Relaxed point defects in HgGeAg2S4 (I-42m)

Each is one defect in a periodic cell, named by the atoms that it adds and removes. Nearby atoms may have rearranged, and its site needn't be the most stable one. Unless it was free, the lattice is the bulk crystal's, which may come from another functional.

Ge in place of one Ag atom (Ag11Ge7Hg6S24, charge +3), relaxed in r2SCAN:
48
Lattice="2.8137 -8.441 -5.8494 -2.8137 8.441 -5.8494 11.2547 0 0" pbc="T T T"
S 4.055 -1.701 -10.449
S 7.141 1.503 -10.278
S 9.6 -1.648 -10.241
S 1.436 1.649 -10.128
Ag 2.783 -0.152 -8.892
Ag 11.227 -2.954 -8.815
Ge -0.001 2.813 -8.778
Ag 5.601 -2.799 -8.735
Ag 8.424 0.049 -8.702
Ag 5.622 2.816 -8.725
S 10.104 1.378 -7.41
S 1.153 4.246 -7.412
S 1.258 -1.353 -7.273
S 4.428 1.103 -7.33
S 6.825 4.524 -7.33
S 4.288 -4.345 -7.179
S 6.951 -1.309 -7.213
S 10.117 -4.428 -7.094
Hg 3.06 -2.522 -5.948
Ge 0.14 0.028 -5.933
Ge 5.718 -0.017 -5.869
Ge -0.138 5.598 -5.936
Ge 5.535 5.645 -5.87
Hg 8.196 8.148 -5.947
Hg 8.371 -8.419 -5.836
Ge 11.285 -5.789 -5.766
Ge 5.596 -5.468 -5.766
Hg 8.513 -2.835 -5.841
Hg 3.152 2.57 -5.745
Hg 8.098 3.053 -5.746
S 10.018 -1.12 -4.599
S 1.283 1.343 -4.556
S -1.286 4.285 -4.561
S 6.922 1.276 -4.471
S 4.333 4.35 -4.473
S 6.926 -4.315 -4.433
S 4.468 -1.166 -4.391
S 12.634 -4.465 -4.281
Ag 11.29 -2.669 -3.041
Ag 2.843 0.141 -2.964
Ag 5.646 -2.865 -2.854
Ag 8.477 -0.02 -2.888
Ag -0.005 2.82 -2.936
Ag 5.627 2.82 -2.812
S 1.557 -1.46 -1.423
S 7.118 -1.502 -1.365
S 9.781 1.53 -1.328
S 3.954 1.615 -1.244

Ge in place of one Ag atom (Ag11Ge7Hg6S24, charge +1), relaxed in r2SCAN:
48
Lattice="2.8137 -8.441 -5.8494 -2.8137 8.441 -5.8494 11.2547 0 0" pbc="T T T"
Hg 5.619 -0.012 -11.689
S 1.558 1.52 -10.402
S 9.668 -1.579 -10.321
S 4.034 -1.519 -10.303
S 7.2 1.552 -10.344
Ag 5.607 -2.773 -8.769
Ag 11.243 -2.83 -8.765
Ag 8.484 0.049 -8.766
Ge -0.006 2.813 -8.782
Ag 5.624 2.819 -8.822
Ag 2.771 0.066 -8.727
S 4.371 -4.38 -7.246
S 9.969 -4.382 -7.239
S 1.247 -1.263 -7.223
S 6.913 -1.253 -7.231
S 4.416 1.254 -7.232
S 1.27 4.36 -7.151
S 6.842 4.371 -7.23
S 9.981 1.265 -7.144
Ge 5.65 -5.614 -5.89
Ge 11.227 -5.643 -5.896
Hg 2.92 -2.735 -5.912
Ge 5.664 -0.008 -5.86
Ge 5.588 5.633 -5.862
Hg 8.455 -2.796 -5.843
Ge 0.02 -0.03 -5.817
Hg 2.904 2.715 -5.773
Hg 8.347 2.902 -5.764
Ge -0.016 5.661 -5.819
S 12.51 -4.33 -4.564
S 6.87 -4.363 -4.498
S 10.04 -1.298 -4.454
S 4.396 -1.236 -4.47
S 1.259 1.247 -4.465
S 6.914 1.229 -4.469
S -1.258 4.381 -4.47
S 4.335 4.393 -4.477
Ag 5.618 2.814 -2.975
Ag 5.593 -2.865 -2.917
Ag 11.304 -2.89 -2.88
Ag 2.831 0.013 -2.909
Ag 8.476 -0.044 -2.921
Ag -0.005 2.818 -2.938
S 7.157 -1.557 -1.383
S 1.563 -1.549 -1.372
S 4.096 1.565 -1.382
S 9.7 1.565 -1.395
Hg 11.153 -0.075 -0.053

Ge in place of one Ag atom (Ag11Ge7Hg6S24, charge +2, atomic moments summing to 0.7 μB), relaxed in r2SCAN:
48
Lattice="2.8137 -8.441 -5.8494 -2.8137 8.441 -5.8494 11.2547 0 0" pbc="T T T"
Hg 5.603 0.001 -11.682
S 4.047 -1.594 -10.359
S 9.637 -1.598 -10.284
S 7.178 1.534 -10.311
S 1.49 1.581 -10.298
Ag 11.231 -2.873 -8.785
Ag 5.615 -2.791 -8.752
Ag 2.762 -0.022 -8.812
Ge -0.003 2.811 -8.773
Ag 5.622 2.819 -8.776
Ag 8.458 0.058 -8.73
S 4.408 1.188 -7.281
S 1.22 4.304 -7.254
S 6.846 4.437 -7.279
S 4.341 -4.369 -7.219
S 10.029 -4.399 -7.176
S 1.256 -1.305 -7.236
S 6.929 -1.274 -7.225
S 10.031 1.323 -7.249
Hg 2.967 -2.665 -5.912
Ge 0.062 -0.008 -5.866
Ge 5.678 -0.011 -5.87
Ge -0.062 5.635 -5.867
Ge 5.578 5.639 -5.868
Hg 8.291 8.295 -5.907
Ge 11.252 -5.702 -5.84
Ge 5.63 -5.56 -5.841
Hg 8.469 -2.813 -5.838
Hg 2.989 2.662 -5.772
Hg 8.26 2.957 -5.771
S 12.578 -4.394 -4.451
S 6.891 -4.347 -4.469
S 10.024 -1.222 -4.509
S 1.264 1.281 -4.5
S 6.917 1.252 -4.48
S -1.266 4.345 -4.504
S 4.335 4.374 -4.485
S 4.433 -1.216 -4.437
Ag 11.308 -2.796 -2.959
Ag 5.615 -2.875 -2.883
Ag 8.461 -0.026 -2.902
Ag 2.844 0.057 -2.939
Ag -0.004 2.819 -2.936
Ag 5.623 2.82 -2.912
S 1.561 -1.506 -1.388
S 7.141 -1.539 -1.375
S 9.73 1.553 -1.368
S 4.043 1.582 -1.327

Ge in place of one Hg atom (Ag12Ge7Hg5S24, charge +2), relaxed in r2SCAN:
48
Lattice="2.8137 -8.441 -5.8494 -2.8137 8.441 -5.8494 11.2547 0 0" pbc="T T T"
Ge 0.001 -0.001 -11.691
Hg 5.628 -0.004 -11.69
S 9.88 -1.375 -10.457
S 1.375 1.378 -10.457
S 4.056 -1.531 -10.302
S 7.198 1.53 -10.306
Ag 5.638 -2.82 -8.777
Ag 11.233 -2.769 -8.76
Ag 2.776 0.029 -8.765
Ag 8.47 -0.027 -8.761
Ag 0.025 2.773 -8.751
Ag 5.624 2.82 -8.771
S 4.324 -4.378 -7.26
S 6.937 4.379 -7.258
S 10.096 -4.464 -7.219
S 1.26 -1.257 -7.223
S 6.895 -1.276 -7.215
S 4.361 1.271 -7.219
S 9.997 1.253 -7.223
S 1.165 4.464 -7.216
Ge 5.582 -5.664 -5.961
Ge 5.676 5.664 -5.96
Ge 0.001 -0.002 -5.869
Ge 5.627 -0.001 -5.854
Ge 11.302 -5.65 -5.756
Hg 8.421 -2.882 -5.848
Hg 2.833 -2.758 -5.843
Hg 8.427 2.756 -5.838
Hg 2.838 2.875 -5.847
Ge -0.044 5.649 -5.755
S 6.787 -4.482 -4.491
S 12.572 -4.368 -4.454
S 4.377 -1.25 -4.465
S 10.003 -1.289 -4.524
S 1.255 1.285 -4.524
S 6.875 1.251 -4.465
S 4.472 4.477 -4.493
S -1.308 4.364 -4.45
Ag 2.756 0.006 -2.959
Ag 8.496 -0.009 -2.965
Ag 5.639 -2.828 -2.927
Ag 11.292 -2.759 -2.936
Ag -0.029 2.751 -2.928
Ag 5.616 2.828 -2.922
S 7.195 -1.522 -1.409
S 4.061 1.518 -1.407
S 1.379 -1.364 -1.243
S 9.874 1.357 -1.244

Ge in place of one Hg atom (Ag12Ge7Hg5S24, charge +1, atomic moments summing to 0.7 μB), relaxed in r2SCAN:
48
Lattice="2.8137 -8.441 -5.8494 -2.8137 8.441 -5.8494 11.2547 0 0" pbc="T T T"
Hg 5.629 -0.002 -11.68
S 9.792 -1.462 -10.418
S 1.462 1.462 -10.418
S 4.069 -1.558 -10.32
S 7.185 1.559 -10.321
Ag 5.634 -2.819 -8.767
Ag 11.252 -2.766 -8.783
Ag 2.773 0.013 -8.783
Ag 8.478 -0.012 -8.781
Ag 0.007 2.767 -8.777
Ag 5.623 2.819 -8.762
S 4.347 -4.376 -7.234
S 10.028 -4.381 -7.23
S 1.26 -1.256 -7.212
S 6.893 -1.255 -7.225
S 4.362 1.251 -7.226
S 9.996 1.254 -7.212
S 1.233 4.38 -7.229
S 6.912 4.375 -7.233
Ge 5.607 -5.65 -5.908
Hg 8.417 -2.841 -5.854
Ge 0.001 -0.001 -5.854
Ge 5.628 -0.001 -5.854
Hg 2.842 2.837 -5.853
Ge 5.65 5.647 -5.907
Ge 11.252 -5.605 -5.809
Hg 2.825 -2.789 -5.833
Hg 8.434 2.786 -5.831
Ge 0.005 5.602 -5.809
S 6.838 -4.426 -4.489
S 12.53 -4.36 -4.463
S 4.377 -1.252 -4.471
S 9.998 -1.273 -4.501
S 1.259 1.27 -4.501
S 6.879 1.251 -4.472
S -1.269 4.356 -4.462
S 4.419 4.423 -4.49
Ag 5.639 -2.821 -2.924
Ag 11.279 -2.767 -2.917
Ag 2.771 -0.002 -2.934
Ag 8.483 -0.001 -2.937
Ag -0.018 2.761 -2.912
Ag 5.619 2.82 -2.922
S 7.189 -1.536 -1.386
S 4.069 1.533 -1.386
S 1.523 -1.512 -1.304
S 9.733 1.508 -1.305
Ge 0.001 -0.001 -0.06

Ag in place of one Hg atom (Ag33Ge16Hg15S64, charge -1), relaxed in r2SCAN:
128
Lattice="11.2547 11.2547 0 -11.2547 11.2547 0 0 11.2547 11.6987" pbc="T T T"
Hg 0.001 5.579 -0.001
Ag 11.248 11.254 0.002
Ge -8.45 14.064 0.028
Hg -5.626 16.878 0.038
Ge -2.805 19.714 0.024
S -9.707 12.806 1.32
S -1.549 20.971 1.322
S -1.571 4.073 1.362
S -4.067 7.189 1.357
S 1.555 7.189 1.354
S -7.183 9.686 1.367
S -1.551 9.701 1.366
S 4.074 9.708 1.359
S -4.066 12.808 1.353
S 1.558 12.813 1.36
S 7.186 12.833 1.357
S -7.173 15.334 1.376
S -1.547 15.329 1.359
S 4.073 15.325 1.363
S -4.073 18.437 1.369
S 1.572 18.448 1.364
Ag 0.011 8.423 2.924
Ag -2.813 11.24 2.921
Ag 2.809 11.235 2.922
Ag -8.478 11.263 2.869
Ag -11.232 14.024 2.871
Ag -5.623 14.042 2.923
Ag 0.008 14.055 2.922
Ag 5.64 14.055 2.922
Ag -8.452 16.863 2.922
Ag -2.799 16.879 2.923
Ag 2.812 16.87 2.914
Ag 8.436 16.862 2.917
Ag -5.611 19.693 2.923
Ag -0.023 19.72 2.869
Ag 5.633 19.676 2.92
Ag -2.793 22.478 2.873
S -1.26 6.889 4.478
S -4.371 10.006 4.483
S 1.254 10.004 4.491
S -6.895 12.5 4.465
S -1.256 12.517 4.484
S 4.369 12.513 4.478
S -10.017 15.625 4.469
S -4.368 15.632 4.484
S 1.257 15.63 4.485
S 6.885 15.629 4.486
S -6.886 18.149 4.481
S 4.366 18.145 4.48
S -1.236 18.156 4.468
S -4.363 21.276 4.473
S 1.25 21.264 4.463
S -1.254 23.767 4.459
Ge 0.001 5.635 5.846
Ge -5.628 11.263 5.845
Ge 5.625 11.257 5.848
Hg -8.441 14.068 5.819
Ge -5.628 16.888 5.845
Ge -0.001 16.887 5.848
Ge 5.628 16.89 5.846
Hg -2.817 19.689 5.82
Hg 2.795 19.708 5.834
Ge -0.001 22.516 5.838
Hg -2.801 25.3 5.839
Hg -2.796 8.455 5.861
Ge 0 11.262 5.857
Hg 2.799 14.045 5.861
Hg -2.816 14.069 5.869
Hg -8.436 19.691 5.872
S -1.252 10.013 7.233
S -4.364 12.504 7.224
S 1.255 12.508 7.239
S -6.888 15.631 7.206
S -1.238 15.622 7.224
S 4.372 15.627 7.208
S -4.367 18.145 7.211
S 1.261 18.14 7.217
S 6.89 18.145 7.214
S -10.015 18.155 7.226
S -6.894 21.275 7.226
S -1.254 21.258 7.204
S 4.373 21.258 7.21
S -4.369 23.766 7.218
S 1.259 23.769 7.21
S -1.255 26.886 7.21
Ag -2.784 11.273 8.822
Ag -0.022 14.024 8.823
Ag -2.796 16.866 8.774
Ag 2.824 16.86 8.778
Ag -11.231 19.718 8.82
Ag -5.638 19.687 8.771
Ag -0.006 19.678 8.77
Ag 5.629 19.678 8.775
Ag -8.466 22.466 8.832
Ag -2.807 22.489 8.774
Ag 2.819 22.494 8.773
Ag -5.639 25.304 8.775
Ag -0.005 25.307 8.769
Ag 5.622 25.301 8.772
Ag -2.804 28.131 8.78
Ag 2.802 28.129 8.773
S -4.081 15.339 10.317
S 1.571 15.327 10.332
S -7.185 18.439 10.325
S -1.551 18.446 10.342
S 4.067 18.447 10.335
S 7.185 20.945 10.328
S -4.076 20.963 10.336
S 1.551 20.959 10.328
S -7.19 24.085 10.337
S -1.557 24.068 10.333
S 4.067 24.065 10.34
S -4.071 26.581 10.328
S 1.545 26.585 10.337
S -1.571 29.707 10.333
S -1.551 12.809 10.373
S -9.717 20.969 10.381
Ge -2.808 14.067 11.666
Hg -5.633 16.881 11.651
Ge -8.453 19.712 11.672
Ge -2.815 19.702 11.696
Ge 2.814 19.703 11.696
Hg -5.674 22.507 11.697
Hg -0.001 22.505 11.697
Hg 5.672 22.506 11.697
Ge -2.813 25.329 11.695
Ge 2.813 25.33 11.696
Hg -0.002 28.183 11.697
